Relaxed structures: R-3c Al2O3(01-12) on R-3m SrCN2(11-20)

3 cells of Al2O3(01-12) on 2 of SrCN2(11-20), with [2-201] along [1-100]; the film is strained by −0.7% and −4.6% in the plane and +2.6% along its normal. The learned potential PET-MAD placed the film on the substrate, for up to three pairs of terminations. DFT then relaxed up to 6 Å on each side of the interface, with the rest of the substrate held and the rest of the film rigid, and the same atoms of each slab alone.

The interface (60 Al, 20 C, 40 N, 90 O and 20 Sr atoms), relaxed in r2SCAN+rVV10:
230
Lattice="-2.823 6.2362 0 -8.243 -6.2362 0 0 0 50.4" pbc="T T F"
N -9.294 -0.681 7.196
N -3.761 -0.681 7.196
C -8.281 0.012 7.167
C -2.748 0.012 7.167
N -7.267 0.703 7.175
N -1.734 0.703 7.175
Sr -9.628 -3.107 7.256
Sr -6.918 3.13 7.256
Sr -11.055 0.004 8.977
Sr -5.522 0.004 8.977
N -7.989 -3.626 9.089
C -6.874 -3.115 9.084
N -5.76 -2.602 9.067
N -5.279 2.61 9.089
C -4.164 3.121 9.084
N -3.05 3.634 9.067
N -9.419 -0.502 11.036
N -3.886 -0.502 11.036
C -8.297 -0.001 11.025
C -2.764 -0.001 11.025
N -7.174 0.503 11.024
N -1.641 0.503 11.024
Sr -9.652 -3.118 11.077
Sr -6.942 3.118 11.077
N -8.011 -3.626 13.029
C -6.888 -3.118 13.029
N -5.765 -2.61 13.029
Sr -5.533 0 13.029
Sr 0 0 13.029
N -5.301 2.61 13.029
C -4.178 3.118 13.029
N -3.055 3.626 13.029
Sr -4.122 -3.118 15.005
N -9.422 -0.508 15.005
N -3.889 -0.508 15.005
C -8.3 0 15.005
C -2.767 0 15.005
N -7.177 0.508 15.005
N -1.644 0.508 15.005
Sr -1.411 3.118 15.005
N -8.011 -3.626 16.981
C -6.888 -3.118 16.981
N -5.765 -2.61 16.981
Sr -5.533 0 16.981
Sr 0 0 16.981
N -5.301 2.61 16.981
C -4.178 3.118 16.981
N -3.055 3.626 16.981
Sr -4.122 -3.118 18.957
N -9.422 -0.508 18.957
N -3.889 -0.508 18.957
C -8.3 0 18.957
C -2.767 0 18.957
N -7.177 0.508 18.957
N -1.644 0.508 18.957
Sr -1.411 3.118 18.957
N -5.268 2.532 20.826
Sr -8.198 -6.143 20.869
Sr -5.524 -0.071 20.933
C -4.2 3.139 20.852
N -3.128 3.746 20.874
N -5.741 -2.71 21.025
N -8.073 -3.512 21.092
C -6.909 -3.107 21.061
N -3.718 -0.629 22.729
C -2.683 0.033 22.731
N -1.654 0.702 22.729
N -9.297 -0.434 22.839
Sr -6.756 3.026 22.936
C -8.139 -0.032 22.975
Sr -1.748 3.248 22.999
N -6.989 0.391 23.096
N -4.321 2.7 24.015
Sr -8.1 -5.683 24.541
C -4.287 3.787 24.575
Sr -5.035 -0.044 24.841
C -6.892 -2.936 24.935
N -5.673 -2.788 24.948
N -8.108 -3.119 25.017
N -4.242 4.905 25.118
O -3.952 -1.337 26.711
O -6.579 -0.96 26.742
O -8.65 0.729 26.777
O -2.188 2.811 26.78
O -8.426 -5.263 26.854
O -4.859 3.029 26.925
Al -8.642 -3.468 26.973
Al -5.377 -2.372 26.974
Al -2.104 -1.439 26.951
Al -6.917 0.647 27.339
Al -3.549 1.867 27.332
Al -9.96 -0.249 27.406
O -6.924 -3.22 27.744
O -8.988 -1.73 27.818
O -2.579 0.347 27.768
O -5.1 0.86 27.799
O -7.24 2.431 27.812
O -3.267 5.051 27.881
Al -7.319 -1.575 28.602
Al -4.091 -0.532 28.559
Al -0.957 0.563 28.609
Al -8.792 1.717 28.629
Al -5.562 2.679 28.606
Al -2.269 3.673 28.622
O -9.245 -3.916 29.01
O -2.823 -1.825 29.014
O -5.477 -1.617 28.976
O -7.468 0.218 29.023
O -3.641 2.557 29.046
O -10.088 0.529 29.055
O -5.585 -4.009 30.342
O -7.551 -2.203 30.329
O -1.125 -0.103 30.341
O -3.789 0.13 30.324
O -5.761 1.966 30.32
O -1.961 4.302 30.343
Al -8.917 -3.318 30.705
Al -5.682 -2.236 30.698
Al -2.487 -1.231 30.695
Al -10.329 -0.174 30.728
Al -7.113 0.845 30.708
Al -3.889 1.89 30.715
O -7.929 -4.681 31.466
O -4.028 -2.063 31.466
O -6.126 -0.523 31.453
O -8.653 0.019 31.462
O -2.22 2.095 31.466
O -4.32 3.632 31.456
Al -6.264 -4.493 32.2
Al -7.668 -1.353 32.202
Al -4.457 -0.336 32.2
Al -1.231 0.725 32.202
Al -5.861 2.804 32.202
Al -2.65 3.822 32.2
O -6.364 -2.721 32.547
O -4.557 1.436 32.547
O -2.75 5.594 32.547
O -9.025 -2.481 32.551
O -2.589 -0.402 32.551
O -7.218 1.677 32.551
O -4.664 -0.999 33.915
O -7.325 -0.76 33.918
O -9.293 1.079 33.915
O -0.889 1.319 33.918
O -2.857 3.158 33.915
O -5.519 3.398 33.918
Al -9.23 -3.145 34.265
Al -6.02 -2.127 34.263
Al -2.793 -1.066 34.265
Al -10.65 -0.049 34.263
Al -7.423 1.013 34.265
Al -4.214 2.03 34.263
O -5.032 -3.496 35.014
O -7.563 -2.959 35.014
O -9.661 -1.417 35.014
O -3.225 0.662 35.014
O -5.756 1.198 35.014
O -3.95 5.355 35.014
Al -6.575 -4.328 35.763
Al -7.994 -1.232 35.762
Al -4.768 -0.171 35.763
Al -1.558 0.847 35.762
Al -6.188 2.926 35.762
Al -2.962 3.987 35.763
O -7.932 -5.455 36.113
O -3.465 -1.539 36.109
O -6.126 -1.298 36.113
O -8.094 0.54 36.109
O -1.658 2.619 36.109
O -4.319 2.859 36.113
O -6.233 -3.735 37.48
O -8.201 -1.895 37.477
O -1.764 0.183 37.477
O -4.426 0.423 37.48
O -6.394 2.262 37.477
O -2.619 4.58 37.48
Al -8.137 -6.12 37.827
Al -9.557 -3.023 37.825
Al -6.331 -1.962 37.827
Al -3.121 -0.945 37.825
Al -7.751 1.134 37.825
Al -4.524 2.195 37.827
O -8.569 -4.392 38.576
O -4.664 -1.777 38.576
O -6.762 -0.234 38.576
O -9.294 0.302 38.576
O -2.857 2.38 38.576
O -4.955 3.923 38.576
Al -6.901 -4.205 39.323
Al -8.305 -1.068 39.324
Al -5.094 -0.047 39.323
Al -1.868 1.011 39.324
Al -6.498 3.09 39.324
Al -3.288 4.11 39.323
O -7.005 -2.438 39.69
O -9.664 -2.187 39.692
O -0.569 -0.359 39.69
O -3.228 -0.108 39.692
O -5.198 1.72 39.69
O -7.858 1.97 39.692
O -7.129 -4.864 41.009
O -5.322 -0.706 41.009
O -7.979 -0.458 41.01
O -1.542 1.621 41.01
O -3.516 3.451 41.009
O -6.172 3.699 41.01
Al -6.666 -1.853 41.428
Al -3.424 -0.763 41.427
Al -0.23 0.226 41.428
Al -8.054 1.315 41.427
Al -4.859 2.305 41.428
Al -1.618 3.394 41.427
O -5.679 -3.21 42.22
O -8.203 -2.664 42.213
O -10.309 -1.131 42.22
O -1.767 -0.585 42.213
O -3.872 0.947 42.22
O -6.396 1.493 42.213
Al -7.235 -4.17 42.791
Al -3.928 -2.916 42.79
Al -8.558 -0.837 42.79
Al -5.428 -0.013 42.791
Al -2.121 1.242 42.79
Al -3.621 4.144 42.791
O -8.63 -5.126 43.218
O -4.166 -1.23 43.202
O -6.824 -0.969 43.218
O -8.795 0.848 43.202
O -2.359 2.927 43.202
O -5.017 3.189 43.218

The strained slab of R-3c Al2O3(01-12) alone (60 Al and 90 O atoms), relaxed in r2SCAN+rVV10:
150
Lattice="-2.823 6.2362 0 -8.243 -6.2362 0 0 0 30.24" pbc="T T F"
O -8.426 -5.218 6.936
O -3.962 -1.32 6.921
O -6.619 -1.061 6.936
O -8.591 0.759 6.921
O -2.155 2.837 6.921
O -4.812 3.097 6.936
Al -8.66 -3.533 7.342
Al -5.354 -2.281 7.343
Al -2.223 -1.454 7.342
Al -9.984 -0.203 7.343
Al -6.853 0.625 7.342
Al -3.547 1.876 7.343
O -6.912 -3.239 7.923
O -9.016 -1.706 7.928
O -2.58 0.372 7.928
O -5.105 0.918 7.922
O -7.21 2.451 7.928
O -3.298 5.076 7.922
Al -7.355 -1.527 8.707
Al -4.115 -0.441 8.705
Al -0.918 0.551 8.707
Al -8.745 1.638 8.705
Al -5.548 2.63 8.707
Al -2.308 3.716 8.705
O -9.235 -3.912 9.124
O -2.799 -1.834 9.124
O -5.457 -1.587 9.125
O -7.429 0.245 9.124
O -10.087 0.491 9.125
O -3.65 2.57 9.125
O -5.585 -4.013 10.442
O -7.556 -2.182 10.439
O -1.12 -0.103 10.44
O -3.778 0.145 10.442
O -5.749 1.975 10.44
O -1.972 4.302 10.442
Al -8.913 -3.303 10.814
Al -5.688 -2.246 10.815
Al -2.477 -1.225 10.814
Al -10.317 -0.167 10.815
Al -7.106 0.854 10.814
Al -3.881 1.911 10.815
O -7.926 -4.675 11.563
O -4.02 -2.056 11.565
O -6.119 -0.517 11.563
O -8.65 0.023 11.565
O -2.214 2.102 11.565
O -4.312 3.64 11.563
Al -6.258 -4.487 12.303
Al -7.662 -1.347 12.305
Al -4.452 -0.329 12.303
Al -1.226 0.732 12.305
Al -5.855 2.811 12.305
Al -2.645 3.828 12.303
O -6.358 -2.715 12.65
O -9.019 -2.474 12.654
O -2.583 -0.395 12.654
O -4.551 1.443 12.65
O -7.213 1.683 12.654
O -2.745 5.6 12.65
O -4.658 -0.993 14.018
O -7.32 -0.753 14.021
O -9.288 1.086 14.018
O -0.883 1.325 14.021
O -2.851 3.165 14.018
O -5.513 3.404 14.021
Al -9.224 -3.138 14.368
Al -6.015 -2.121 14.367
Al -2.788 -1.06 14.368
Al -10.644 -0.042 14.367
Al -7.417 1.019 14.368
Al -4.208 2.037 14.367
O -5.026 -3.489 15.117
O -7.558 -2.953 15.117
O -9.656 -1.41 15.117
O -3.219 0.668 15.117
O -5.751 1.204 15.117
O -3.944 5.362 15.117
Al -6.569 -4.322 15.866
Al -7.989 -1.225 15.866
Al -4.763 -0.164 15.866
Al -1.552 0.853 15.866
Al -6.182 2.932 15.866
Al -2.956 3.993 15.866
O -7.927 -5.449 16.216
O -3.459 -1.532 16.212
O -6.12 -1.292 16.216
O -8.088 0.547 16.212
O -1.652 2.625 16.212
O -4.313 2.866 16.216
O -6.227 -3.728 17.583
O -8.195 -1.889 17.58
O -1.759 0.19 17.58
O -4.42 0.429 17.583
O -6.388 2.269 17.58
O -2.614 4.587 17.583
Al -8.132 -6.113 17.93
Al -9.552 -3.017 17.928
Al -6.325 -1.956 17.93
Al -3.115 -0.938 17.928
Al -7.745 1.141 17.928
Al -4.518 2.202 17.93
O -8.563 -4.385 18.679
O -4.658 -1.77 18.679
O -6.756 -0.228 18.679
O -9.288 0.308 18.679
O -2.852 2.387 18.679
O -4.95 3.93 18.679
Al -6.895 -4.198 19.426
Al -8.299 -1.061 19.427
Al -5.089 -0.041 19.426
Al -1.863 1.018 19.427
Al -6.492 3.096 19.427
Al -3.282 4.116 19.426
O -6.999 -2.431 19.793
O -9.659 -2.181 19.795
O -0.563 -0.353 19.793
O -3.222 -0.102 19.795
O -5.193 1.726 19.793
O -7.852 1.977 19.795
O -7.123 -4.857 21.112
O -3.344 -2.53 21.113
O -5.317 -0.7 21.112
O -7.973 -0.451 21.113
O -1.537 1.627 21.113
O -3.51 3.457 21.112
Al -6.66 -1.846 21.531
Al -3.419 -0.757 21.53
Al -0.224 0.232 21.531
Al -8.048 1.322 21.53
Al -4.854 2.311 21.531
Al -1.612 3.401 21.53
O -5.673 -3.203 22.323
O -8.197 -2.658 22.316
O -10.303 -1.125 22.323
O -1.761 -0.579 22.316
O -3.867 0.954 22.323
O -6.391 1.5 22.316
Al -7.229 -4.164 22.894
Al -3.922 -2.909 22.893
Al -8.552 -0.831 22.893
Al -5.422 -0.006 22.894
Al -2.116 1.248 22.893
Al -3.616 4.151 22.894
O -8.625 -5.12 23.321
O -4.16 -1.224 23.305
O -6.818 -0.962 23.321
O -8.79 0.855 23.305
O -2.353 2.933 23.305
O -5.011 3.195 23.321
